Relaxed structures from a DFT study of Re on Ta's site in Ta (Im-3m)

They can include metastable forms and reference structures, such as a clean host or a free molecule. Learned potentials proposed many of the starting structures, and made any amorphous part.

A periodic cell (ReTa215), relaxed in r2SCAN:
216
Lattice="-9.9163 9.9163 9.9163 9.9163 -9.9163 9.9163 9.9163 9.9163 -9.9163" pbc="T T T"
Ta 8.304 8.304 -8.304
Ta 6.62 6.62 -6.62
Ta 9.916 6.621 -6.621
Ta 6.621 9.916 -6.621
Ta 4.958 4.958 -4.958
Ta 8.263 4.962 -4.962
Ta 11.569 4.962 -4.962
Ta 4.962 8.263 -4.962
Ta 8.264 8.264 -4.962
Ta 4.962 11.569 -4.962
Ta 3.296 3.296 -3.296
Ta 6.608 3.305 -3.305
Ta 9.916 3.308 -3.308
Ta 13.224 3.305 -3.305
Ta 3.305 6.608 -3.305
Ta 6.611 6.611 -3.308
Ta 9.916 6.614 -3.309
Ta 3.308 9.916 -3.308
Ta 6.614 9.916 -3.309
Ta 3.305 13.224 -3.305
Ta 4.954 1.652 -1.652
Ta 8.267 1.654 -1.654
Ta 11.566 1.654 -1.654
Ta 14.879 1.652 -1.652
Ta 1.652 4.954 -1.652
Ta 4.955 4.955 -1.653
Ta 8.262 4.958 -1.654
Ta 11.571 4.958 -1.654
Ta 1.654 8.267 -1.654
Ta 4.958 8.262 -1.654
Ta 1.654 11.566 -1.654
Ta 4.958 11.571 -1.654
Ta 1.652 14.879 -1.652
Ta 1.612 1.612 -1.612
Ta 8.262 8.262 -1.649
Re 0 0 0
Ta 3.332 0 0
Ta 6.613 0 0
Ta 9.916 0 0
Ta 13.219 0 0
Ta 16.501 0 0
Ta 0 3.332 0
Ta 3.296 3.296 0
Ta 6.608 3.303 0
Ta 9.916 3.308 0
Ta 13.225 3.303 0
Ta 0 6.613 0
Ta 3.303 6.608 0
Ta 6.608 6.608 0
Ta 9.916 6.608 0
Ta 0 9.916 0
Ta 3.308 9.916 0
Ta 6.608 9.916 0
Ta 0 13.219 0
Ta 3.303 13.225 0
Ta 0 16.501 0
Ta 1.612 -1.612 1.612
Ta -1.612 1.612 1.612
Ta 1.612 1.612 1.612
Ta 8.262 8.262 1.649
Ta 4.954 -1.652 1.652
Ta 8.267 -1.654 1.654
Ta 11.566 -1.654 1.654
Ta 14.879 -1.652 1.652
Ta 4.954 1.652 1.652
Ta 8.267 1.654 1.654
Ta 11.566 1.654 1.654
Ta 14.879 1.652 1.652
Ta -1.652 4.954 1.652
Ta 1.652 4.954 1.652
Ta 4.955 4.955 1.653
Ta 8.262 4.958 1.654
Ta 11.571 4.958 1.654
Ta -1.654 8.267 1.654
Ta 1.654 8.267 1.654
Ta 4.958 8.262 1.654
Ta -1.654 11.566 1.654
Ta 1.654 11.566 1.654
Ta 4.958 11.571 1.654
Ta -1.652 14.879 1.652
Ta 1.652 14.879 1.652
Ta 3.296 -3.296 3.296
Ta 6.608 -3.305 3.305
Ta 9.916 -3.308 3.308
Ta 13.224 -3.305 3.305
Ta 0 0 3.332
Ta 3.296 0 3.296
Ta 6.608 0 3.303
Ta 9.916 0 3.308
Ta 13.225 0 3.303
Ta -3.296 3.296 3.296
Ta 0 3.296 3.296
Ta 3.296 3.296 3.296
Ta 6.608 3.305 3.305
Ta 9.916 3.308 3.308
Ta 13.224 3.305 3.305
Ta -3.305 6.608 3.305
Ta 0 6.608 3.303
Ta 3.305 6.608 3.305
Ta 6.611 6.611 3.308
Ta 9.916 6.614 3.309
Ta -3.308 9.916 3.308
Ta 0 9.916 3.308
Ta 3.308 9.916 3.308
Ta 6.614 9.916 3.309
Ta -3.305 13.224 3.305
Ta 0 13.225 3.303
Ta 3.305 13.224 3.305
Ta 4.958 -4.958 4.958
Ta 8.263 -4.962 4.962
Ta 11.569 -4.962 4.962
Ta 1.652 -1.652 4.954
Ta 4.955 -1.653 4.955
Ta 8.262 -1.654 4.958
Ta 11.571 -1.654 4.958
Ta -1.652 1.652 4.954
Ta 1.652 1.652 4.954
Ta 4.955 1.653 4.955
Ta 8.262 1.654 4.958
Ta 11.571 1.654 4.958
Ta -4.958 4.958 4.958
Ta -1.653 4.955 4.955
Ta 1.653 4.955 4.955
Ta 4.958 4.958 4.958
Ta 8.263 4.962 4.962
Ta 11.569 4.962 4.962
Ta -4.962 8.263 4.962
Ta -1.654 8.262 4.958
Ta 1.654 8.262 4.958
Ta 4.962 8.263 4.962
Ta 8.264 8.264 4.962
Ta -4.962 11.569 4.962
Ta -1.654 11.571 4.958
Ta 1.654 11.571 4.958
Ta 4.962 11.569 4.962
Ta 6.62 -6.62 6.62
Ta 9.916 -6.621 6.621
Ta 3.305 -3.305 6.608
Ta 6.611 -3.308 6.611
Ta 9.916 -3.309 6.614
Ta 0 0 6.613
Ta 3.303 0 6.608
Ta 6.608 0 6.608
Ta 9.916 0 6.608
Ta -3.305 3.305 6.608
Ta 0 3.303 6.608
Ta 3.305 3.305 6.608
Ta 6.611 3.308 6.611
Ta 9.916 3.309 6.614
Ta -6.62 6.62 6.62
Ta -3.308 6.611 6.611
Ta 0 6.608 6.608
Ta 3.308 6.611 6.611
Ta 6.62 6.62 6.62
Ta 9.916 6.621 6.621
Ta -6.621 9.916 6.621
Ta -3.309 9.916 6.614
Ta 0 9.916 6.608
Ta 3.309 9.916 6.614
Ta 6.621 9.916 6.621
Ta 8.304 -8.304 8.304
Ta 4.962 -4.962 8.263
Ta 8.264 -4.962 8.264
Ta 1.654 -1.654 8.267
Ta 4.958 -1.654 8.262
Ta 8.262 -1.649 8.262
Ta 8.262 1.649 8.262
Ta -1.654 1.654 8.267
Ta 1.654 1.654 8.267
Ta 4.958 1.654 8.262
Ta -4.962 4.962 8.263
Ta -1.654 4.958 8.262
Ta 1.654 4.958 8.262
Ta 4.962 4.962 8.263
Ta 8.264 4.962 8.264
Ta -8.304 8.304 8.304
Ta -4.962 8.264 8.264
Ta -1.649 8.262 8.262
Ta 1.649 8.262 8.262
Ta 4.962 8.264 8.264
Ta 8.304 8.304 8.304
Ta 6.621 -6.621 9.916
Ta 3.308 -3.308 9.916
Ta 6.614 -3.309 9.916
Ta 0 0 9.916
Ta 3.308 0 9.916
Ta 6.608 0 9.916
Ta -3.308 3.308 9.916
Ta 0 3.308 9.916
Ta 3.308 3.308 9.916
Ta 6.614 3.309 9.916
Ta -6.621 6.621 9.916
Ta -3.309 6.614 9.916
Ta 0 6.608 9.916
Ta 3.309 6.614 9.916
Ta 6.621 6.621 9.916
Ta 4.962 -4.962 11.569
Ta 1.654 -1.654 11.566
Ta 4.958 -1.654 11.571
Ta -1.654 1.654 11.566
Ta 1.654 1.654 11.566
Ta 4.958 1.654 11.571
Ta -4.962 4.962 11.569
Ta -1.654 4.958 11.571
Ta 1.654 4.958 11.571
Ta 4.962 4.962 11.569
Ta 3.305 -3.305 13.224
Ta 0 0 13.219
Ta 3.303 0 13.225
Ta -3.305 3.305 13.224
Ta 0 3.303 13.225
Ta 3.305 3.305 13.224
Ta 1.652 -1.652 14.879
Ta -1.652 1.652 14.879
Ta 1.652 1.652 14.879
Ta 0 0 16.501
